Relaxed structures: F-43m InSb(110) on Pnma La2TiO5(001)

3 cells of InSb(110) on 2 of La2TiO5(001), with [1-1-2] along [010]; the film is strained by −1.9% and −2.7% in the plane and +1.9% along its normal. The learned potential PET-MAD placed the film on the substrate, for up to three pairs of terminations. DFT then relaxed up to 6 Å on each side of the interface, with the rest of the substrate held and the rest of the film rigid, and the same atoms of each slab alone.

The interface (30 In, 32 La, 80 O, 30 Sb and 16 Ti atoms), relaxed in r2SCAN+rVV10:
188
Lattice="7.8388 0 0 0 10.9959 0 0 0 60.48" pbc="T T F"
O 2.942 2.511 7.617
O 6.861 2.511 7.617
La 0.976 3.834 7.841
La 4.895 3.834 7.841
O 2.947 8.784 8.184
O 6.867 8.784 8.184
O 2.945 5.235 8.48
O 6.864 5.235 8.48
Ti 0.974 8.959 8.611
Ti 4.893 8.959 8.611
O 0.979 10.551 9.319
O 4.898 10.551 9.319
La 2.939 1.129 9.521
La 6.858 1.129 9.521
O 0.978 2.503 9.747
O 4.897 2.503 9.747
O 0.983 7.912 10.046
O 4.902 7.912 10.046
La 2.944 6.413 10.348
La 6.863 6.413 10.348
O 0.984 5.174 11.134
O 4.904 5.174 11.134
O 2.937 2.94 11.434
O 6.856 2.94 11.434
Ti 0.994 3.421 11.418
Ti 4.913 3.421 11.418
O 2.939 10.926 11.685
O 6.859 10.926 11.685
La 0.98 9.537 12.108
La 4.899 9.537 12.108
O 2.94 8.006 12.423
O 6.86 8.006 12.423
O 0.98 3.003 13.206
O 4.899 3.003 13.206
La 2.939 1.494 13.512
La 6.859 1.494 13.512
O 0.98 0.092 13.979
O 4.899 0.092 13.979
O 0.98 8.112 14.233
O 4.899 8.112 14.233
Ti 2.939 7.625 14.271
Ti 6.859 7.625 14.271
O 2.939 5.906 14.75
O 6.859 5.906 14.75
La 0.98 4.445 15.258
La 4.899 4.445 15.258
O 2.939 3.089 15.42
O 6.859 3.089 15.42
O 2.939 8.587 15.901
O 6.859 8.587 15.901
La 0.98 9.943 16.063
La 4.899 9.943 16.063
O 2.939 0.408 16.571
O 6.859 0.408 16.571
Ti 2.939 2.127 17.05
Ti 6.859 2.127 17.05
O 0.98 2.614 17.088
O 4.899 2.614 17.088
O 0.98 5.59 17.341
O 4.899 5.59 17.341
La 2.939 6.992 17.809
La 6.859 6.992 17.809
O 0.98 8.501 18.114
O 4.899 8.501 18.114
O 2.939 2.495 18.895
O 6.859 2.495 18.895
La 0.98 4.004 19.201
La 4.899 4.004 19.201
O 2.939 5.406 19.668
O 6.859 5.406 19.668
O 2.939 8.382 19.922
O 6.859 8.382 19.922
Ti 0.98 8.868 19.96
Ti 4.899 8.868 19.96
O 0.98 10.588 20.439
O 4.899 10.588 20.439
La 2.939 1.053 20.947
La 6.859 1.053 20.947
O 0.98 2.409 21.109
O 4.899 2.409 21.109
O 0.98 7.906 21.59
O 4.899 7.906 21.59
La 2.939 6.551 21.752
La 6.859 6.551 21.752
O 0.98 5.09 22.26
O 4.899 5.09 22.26
Ti 0.98 3.371 22.739
Ti 4.899 3.371 22.739
O 2.939 2.884 22.777
O 6.859 2.884 22.777
O 2.939 10.904 23.03
O 6.859 10.904 23.03
La 0.98 9.502 23.498
La 4.899 9.502 23.498
O 2.939 7.993 23.803
O 6.859 7.993 23.803
O 0.977 2.982 24.62
O 4.906 2.982 24.572
La 2.952 1.453 24.93
La 6.857 1.458 24.939
O 0.981 0.087 25.271
O 4.894 10.955 25.379
O 4.894 7.505 25.519
Ti 2.888 7.553 25.602
Ti 6.81 7.602 25.62
O 0.982 8.182 25.613
O 2.698 5.811 25.863
La 4.882 4.824 26.268
O 7.061 5.95 26.276
La 1.015 4.321 26.819
O 3.195 3.173 26.978
O 6.657 3.226 27.01
O 6.725 8.639 27.183
O 3.033 8.538 27.254
La 0.978 9.901 27.324
O 2.825 0.448 27.483
O 6.967 0.47 27.482
La 4.886 10.174 27.706
Ti 2.911 2.008 28.342
O 4.793 5.897 28.277
Ti 6.699 1.992 28.356
O 1.079 2.401 28.424
O 1.083 5.811 28.623
O 4.918 1.679 28.671
La 6.876 6.88 28.833
La 3.01 7.056 29.121
O 0.839 8.596 29.602
O 4.847 8.57 29.59
In 7.579 1.461 31.052
Sb 2.597 1.619 31.264
Sb 0.131 9.442 31.306
Sb 5.479 5.286 31.38
In 5.429 8.191 31.616
In 2.959 4.247 31.915
In 3.926 0.992 33.688
Sb 6.63 1.684 33.734
In 1.326 8.317 33.665
In 6.547 4.466 33.825
Sb 1.323 5.509 33.775
Sb 3.979 9.185 33.781
In 0.045 0.924 36.099
Sb 2.692 1.802 36.099
In 2.658 4.589 36.099
Sb 5.304 5.468 36.099
In 5.27 8.255 36.099
Sb 0.079 9.133 36.099
In 3.964 0.924 38.451
Sb 6.611 1.802 38.45
In 6.577 4.589 38.451
Sb 1.385 5.468 38.45
In 1.351 8.255 38.451
Sb 3.998 9.133 38.45
In 0.045 0.924 40.802
Sb 2.692 1.802 40.802
In 2.658 4.589 40.802
Sb 5.304 5.468 40.802
In 5.27 8.255 40.802
Sb 0.079 9.133 40.802
In 3.964 0.924 43.153
Sb 6.611 1.802 43.153
In 6.577 4.589 43.153
Sb 1.385 5.468 43.153
In 1.351 8.255 43.153
Sb 3.998 9.133 43.153
In 0.045 0.924 45.505
Sb 2.692 1.802 45.504
In 2.658 4.589 45.505
Sb 5.304 5.468 45.504
In 5.27 8.255 45.505
Sb 0.079 9.133 45.504
In 3.964 0.924 47.856
Sb 6.611 1.802 47.855
In 6.577 4.589 47.856
Sb 1.385 5.468 47.855
In 1.351 8.255 47.856
Sb 3.998 9.133 47.855
Sb 2.651 1.821 50.165
Sb 5.264 5.486 50.165
Sb 0.038 9.152 50.165
In 7.826 0.951 50.273
In 2.6 4.617 50.273
In 5.213 8.282 50.273
In 4.356 0.63 52.006
In 6.969 4.295 52.006
In 1.743 7.96 52.006
Sb 6.801 1.652 52.841
Sb 1.576 5.317 52.841
Sb 4.189 8.983 52.841

The strained slab of F-43m InSb(110) alone (30 In and 30 Sb atoms), relaxed in r2SCAN+rVV10:
60
Lattice="7.8388 0 0 0 10.9959 0 0 0 35.84" pbc="T T F"
Sb 2.871 1.732 7.043
Sb 5.484 5.398 7.043
Sb 0.258 9.063 7.043
In 0.417 0.715 7.886
In 3.03 4.38 7.886
In 5.643 8.046 7.886
In 3.879 1.037 9.608
In 6.492 4.703 9.608
In 1.266 8.368 9.608
Sb 6.549 1.904 9.739
Sb 1.323 5.569 9.739
Sb 3.937 9.234 9.739
In 0.034 1.001 12.042
Sb 2.681 1.879 12.042
In 2.647 4.666 12.042
Sb 5.294 5.544 12.042
In 5.26 8.331 12.042
Sb 0.068 9.21 12.042
In 3.953 1.001 14.393
Sb 6.6 1.879 14.393
In 6.566 4.666 14.393
Sb 1.374 5.544 14.393
In 1.34 8.331 14.393
Sb 3.987 9.21 14.393
In 0.034 1.001 16.745
Sb 2.681 1.879 16.744
In 2.647 4.666 16.745
Sb 5.294 5.544 16.744
In 5.26 8.331 16.745
Sb 0.068 9.21 16.744
In 3.953 1.001 19.096
Sb 6.6 1.879 19.096
In 6.566 4.666 19.096
Sb 1.374 5.544 19.096
In 1.34 8.331 19.096
Sb 3.987 9.21 19.096
In 0.034 1.001 21.447
Sb 2.681 1.879 21.447
In 2.647 4.666 21.447
Sb 5.294 5.544 21.447
In 5.26 8.331 21.447
Sb 0.068 9.21 21.447
In 3.953 1.001 23.799
Sb 6.6 1.879 23.798
In 6.566 4.666 23.799
Sb 1.374 5.544 23.798
In 1.34 8.331 23.799
Sb 3.987 9.21 23.798
Sb 2.64 1.898 26.107
Sb 5.253 5.563 26.107
Sb 0.027 9.229 26.107
In 7.815 1.028 26.216
In 2.589 4.693 26.216
In 5.202 8.359 26.216
In 4.345 0.706 27.949
In 6.958 4.372 27.949
In 1.732 8.037 27.949
Sb 6.79 1.729 28.784
Sb 1.565 5.394 28.784
Sb 4.178 9.059 28.784

The interface (30 In, 32 La, 80 O, 30 Sb and 16 Ti atoms), relaxed in r2SCAN+rVV10:
188
Lattice="7.8388 0 0 0 10.9959 0 0 0 61.44" pbc="T T F"
La 2.939 7.465 6.528
La 6.859 7.465 6.528
O 0.976 6.422 6.869
O 4.895 6.422 6.869
O 0.981 9.132 7.031
O 4.9 9.132 7.031
O 2.94 8.225 8.758
O 6.86 8.225 8.758
Ti 0.977 8.872 8.795
Ti 4.897 8.872 8.795
O 0.979 10.458 9.623
O 4.899 10.458 9.623
La 2.939 1.049 9.836
La 6.858 1.049 9.836
O 0.979 2.314 9.945
O 4.898 2.314 9.945
O 0.981 7.804 10.475
O 4.9 7.804 10.475
La 2.941 6.545 10.651
La 6.86 6.545 10.651
O 0.983 5.094 11.208
O 4.902 5.094 11.208
Ti 0.985 3.352 11.51
Ti 4.905 3.352 11.51
O 2.938 2.851 11.579
O 6.858 2.851 11.579
O 2.939 10.923 11.836
O 6.858 10.923 11.836
La 0.98 9.512 12.233
La 4.899 9.512 12.233
O 2.939 7.957 12.574
O 6.859 7.957 12.574
O 0.98 3.003 13.369
O 4.899 3.003 13.369
La 2.939 1.494 13.675
La 6.859 1.494 13.675
O 0.98 0.092 14.142
O 4.899 0.092 14.142
Ti 2.939 7.625 14.434
Ti 6.859 7.625 14.434
O 0.98 8.112 14.396
O 4.899 8.112 14.396
O 2.939 5.906 14.913
O 6.859 5.906 14.913
La 0.98 4.445 15.421
La 4.899 4.445 15.421
O 2.939 3.089 15.583
O 6.859 3.089 15.583
O 2.939 8.587 16.064
O 6.859 8.587 16.064
La 0.98 9.943 16.226
La 4.899 9.943 16.226
O 2.939 0.408 16.734
O 6.859 0.408 16.734
Ti 2.939 2.127 17.213
Ti 6.859 2.127 17.213
O 0.98 2.614 17.251
O 4.899 2.614 17.251
O 0.98 5.59 17.504
O 4.899 5.59 17.504
La 2.939 6.992 17.972
La 6.859 6.992 17.972
O 0.98 8.501 18.277
O 4.899 8.501 18.277
O 2.939 2.495 19.058
O 6.859 2.495 19.058
La 0.98 4.004 19.364
La 4.899 4.004 19.364
O 2.939 5.406 19.831
O 6.859 5.406 19.831
O 2.939 8.382 20.084
O 6.859 8.382 20.084
Ti 0.98 8.868 20.123
Ti 4.899 8.868 20.123
O 0.98 10.588 20.602
O 4.899 10.588 20.602
La 2.939 1.053 21.109
La 6.859 1.053 21.109
O 0.98 2.409 21.272
O 4.899 2.409 21.272
O 0.98 7.906 21.753
O 4.899 7.906 21.753
La 2.939 6.551 21.915
La 6.859 6.551 21.915
O 0.98 5.09 22.423
O 4.899 5.09 22.423
O 2.939 2.884 22.94
O 6.859 2.884 22.94
Ti 0.98 3.371 22.902
Ti 4.899 3.371 22.902
O 2.939 10.904 23.193
O 6.859 10.904 23.193
La 0.98 9.502 23.661
La 4.899 9.502 23.661
O 2.939 7.993 23.966
O 6.859 7.993 23.966
O 0.972 3.039 24.766
O 4.904 3.044 24.764
La 2.941 1.478 25.126
La 6.857 1.484 25.058
O 0.97 0.086 25.482
O 4.911 0.083 25.478
Ti 2.934 7.646 25.827
O 0.986 8.13 25.773
O 4.895 8.12 25.776
Ti 6.859 7.65 25.851
O 2.929 5.891 26.148
O 6.861 5.911 26.256
La 1.016 4.441 26.672
La 4.854 4.461 26.671
O 2.947 3.184 26.842
O 6.838 3.2 26.874
O 2.939 8.675 27.41
O 6.862 8.697 27.403
La 1.007 9.978 27.485
La 4.876 9.97 27.479
O 6.855 0.489 27.746
O 2.956 0.605 27.728
Ti 6.856 2.12 28.441
O 0.925 2.677 28.524
Ti 2.982 2.25 28.608
O 4.942 2.682 28.581
O 2.951 4.166 29.617
O 6.858 2.178 30.279
O 2.901 1.762 30.404
La 1.035 3.316 30.792
La 4.867 3.37 30.898
O 6.888 4.513 31.695
Sb 0.001 8.178 33.118
Sb 5.181 0.796 33.298
In 7.587 5.391 33.427
Sb 2.574 4.522 33.462
In 5.383 9.103 33.999
In 2.738 1.802 34.125
In 0.942 8.784 35.718
In 6.227 1.596 35.813
Sb 6.396 4.384 35.809
Sb 1.013 0.597 35.934
In 3.738 5.21 35.905
Sb 3.653 8.006 35.889
Sb 5.024 0.667 38.204
In 2.377 1.545 38.205
Sb 2.411 4.332 38.204
In 7.603 5.211 38.205
Sb 7.637 7.998 38.204
In 4.99 8.876 38.205
Sb 1.105 0.667 40.556
In 6.297 1.545 40.556
Sb 6.331 4.332 40.556
In 3.684 5.211 40.556
Sb 3.718 7.998 40.556
In 1.071 8.876 40.556
Sb 5.024 0.667 42.907
In 2.377 1.545 42.907
Sb 2.411 4.332 42.907
In 7.603 5.211 42.907
Sb 7.637 7.998 42.907
In 4.99 8.876 42.907
Sb 1.105 0.667 45.258
In 6.297 1.545 45.259
Sb 6.331 4.332 45.258
In 3.684 5.211 45.259
Sb 3.718 7.998 45.258
In 1.071 8.876 45.259
Sb 5.024 0.667 47.609
In 2.377 1.545 47.61
Sb 2.411 4.332 47.609
In 7.603 5.211 47.61
Sb 7.637 7.998 47.609
In 4.99 8.876 47.61
Sb 1.105 0.667 49.961
In 6.297 1.545 49.961
Sb 6.331 4.332 49.961
In 3.684 5.211 49.961
Sb 3.718 7.998 49.961
In 1.071 8.876 49.961
Sb 4.984 0.648 52.27
Sb 2.371 4.313 52.27
Sb 7.597 7.979 52.27
In 2.32 1.518 52.379
In 7.546 5.183 52.379
In 4.933 8.848 52.379
In 6.689 1.84 54.111
In 4.076 5.505 54.111
In 1.463 9.17 54.111
Sb 1.295 0.817 54.947
Sb 6.521 4.482 54.947
Sb 3.908 8.148 54.947

The interface (30 In, 32 La, 80 O, 30 Sb and 16 Ti atoms), relaxed in r2SCAN+rVV10:
188
Lattice="7.8388 0 0 0 10.9959 0 0 0 61.44" pbc="T T F"
La 2.944 6.976 6.671
La 6.864 6.976 6.671
O 0.983 8.088 6.758
O 4.902 8.088 6.758
O 2.899 5.631 8.243
O 6.819 5.631 8.243
O 2.946 8.518 8.451
O 6.866 8.518 8.451
Ti 0.978 8.883 8.577
Ti 4.897 8.883 8.577
O 0.981 10.592 9.011
O 4.901 10.592 9.011
La 2.938 1.161 9.6
La 6.858 1.161 9.6
O 0.978 2.38 9.778
O 4.898 2.38 9.778
O 0.983 7.931 10.15
O 4.902 7.931 10.15
La 2.94 6.422 10.367
La 6.859 6.422 10.367
O 0.98 5.184 11.148
O 4.899 5.184 11.148
Ti 0.984 3.417 11.342
Ti 4.904 3.417 11.342
O 2.939 2.945 11.391
O 6.858 2.945 11.391
O 2.939 10.953 11.57
O 6.858 10.953 11.57
La 0.98 9.495 12.078
La 4.899 9.495 12.078
O 2.94 8.036 12.401
O 6.859 8.036 12.401
O 0.98 3.003 13.166
O 4.899 3.003 13.166
La 2.939 1.494 13.472
La 6.859 1.494 13.472
O 0.98 0.092 13.94
O 4.899 0.092 13.94
Ti 2.939 7.625 14.231
Ti 6.859 7.625 14.231
O 0.98 8.112 14.193
O 4.899 8.112 14.193
O 2.939 5.906 14.71
O 6.859 5.906 14.71
La 0.98 4.445 15.218
La 4.899 4.445 15.218
O 2.939 3.089 15.38
O 6.859 3.089 15.38
O 2.939 8.587 15.861
O 6.859 8.587 15.861
La 0.98 9.943 16.023
La 4.899 9.943 16.023
O 2.939 0.408 16.531
O 6.859 0.408 16.531
Ti 2.939 2.127 17.01
Ti 6.859 2.127 17.01
O 0.98 2.614 17.048
O 4.899 2.614 17.048
O 0.98 5.59 17.302
O 4.899 5.59 17.302
La 2.939 6.992 17.769
La 6.859 6.992 17.769
O 0.98 8.501 18.075
O 4.899 8.501 18.075
O 2.939 2.495 18.855
O 6.859 2.495 18.855
La 0.98 4.004 19.161
La 4.899 4.004 19.161
O 2.939 5.406 19.628
O 6.859 5.406 19.628
O 2.939 8.382 19.882
O 6.859 8.382 19.882
Ti 0.98 8.868 19.92
Ti 4.899 8.868 19.92
O 0.98 10.588 20.399
O 4.899 10.588 20.399
La 2.939 1.053 20.907
La 6.859 1.053 20.907
O 0.98 2.409 21.069
O 4.899 2.409 21.069
O 0.98 7.906 21.55
O 4.899 7.906 21.55
La 2.939 6.551 21.712
La 6.859 6.551 21.712
O 0.98 5.09 22.22
O 4.899 5.09 22.22
O 2.939 2.884 22.737
O 6.859 2.884 22.737
Ti 0.98 3.371 22.699
Ti 4.899 3.371 22.699
O 2.939 10.904 22.991
O 6.859 10.904 22.991
La 0.98 9.502 23.458
La 4.899 9.502 23.458
O 2.939 7.993 23.764
O 6.859 7.993 23.764
O 0.979 2.987 24.542
O 4.899 2.965 24.538
La 2.932 1.503 24.846
La 6.866 1.513 24.847
O 0.969 0.076 25.347
O 4.907 0.062 25.334
O 0.978 8.078 25.542
Ti 2.93 7.592 25.599
Ti 6.867 7.586 25.595
O 4.899 8.042 25.552
O 2.911 5.82 25.826
O 6.892 5.814 25.822
La 4.899 4.556 26.468
La 0.987 4.571 26.644
O 2.884 3.058 26.784
O 6.893 3.069 26.815
O 2.923 8.638 27.166
O 6.872 8.624 27.167
La 4.904 9.846 27.296
La 0.967 9.894 27.312
O 2.969 0.401 27.866
O 6.804 0.391 27.986
Ti 2.925 2.094 28.341
Ti 6.841 2.127 28.389
O 4.846 2.555 28.441
O 5.016 5.515 28.507
O 0.986 2.358 28.589
O 1.237 5.224 28.844
O 6.785 2.977 30.136
La 4.901 4.28 30.12
O 2.976 2.701 30.318
La 0.944 3.975 30.452
Sb 3.586 1.845 32.166
Sb 1.226 9.086 32.825
Sb 6.424 5.473 33.057
In 1.333 0.797 33.567
In 6.583 8.186 33.74
In 3.99 4.138 33.756
In 4.61 1.309 35.201
In 2.274 8.414 35.392
Sb 7.448 1.855 35.499
In 7.573 4.643 35.511
Sb 2.365 5.588 35.507
Sb 4.885 9.452 35.549
In 1.004 1.047 37.834
Sb 3.651 1.925 37.834
In 3.617 4.712 37.834
Sb 6.264 5.591 37.834
In 6.23 8.377 37.834
Sb 1.038 9.256 37.834
In 4.924 1.047 40.185
Sb 7.571 1.925 40.185
In 7.537 4.712 40.185
Sb 2.345 5.591 40.185
In 2.311 8.377 40.185
Sb 4.958 9.256 40.185
In 1.004 1.047 42.537
Sb 3.651 1.925 42.536
In 3.617 4.712 42.537
Sb 6.264 5.591 42.536
In 6.23 8.377 42.537
Sb 1.038 9.256 42.536
In 4.924 1.047 44.888
Sb 7.571 1.925 44.888
In 7.537 4.712 44.888
Sb 2.345 5.591 44.888
In 2.311 8.377 44.888
Sb 4.958 9.256 44.888
In 1.004 1.047 47.239
Sb 3.651 1.925 47.239
In 3.617 4.712 47.239
Sb 6.264 5.591 47.239
In 6.23 8.377 47.239
Sb 1.038 9.256 47.239
In 4.924 1.047 49.59
Sb 7.571 1.925 49.59
In 7.537 4.712 49.59
Sb 2.345 5.591 49.59
In 2.311 8.377 49.59
Sb 4.958 9.256 49.59
Sb 3.611 1.944 51.899
Sb 6.224 5.609 51.899
Sb 0.998 9.275 51.899
In 0.947 1.075 52.008
In 3.56 4.74 52.008
In 6.173 8.405 52.008
In 5.316 0.752 53.741
In 0.09 4.418 53.741
In 2.703 8.083 53.741
Sb 7.761 1.775 54.576
Sb 2.535 5.441 54.576
Sb 5.148 9.106 54.576
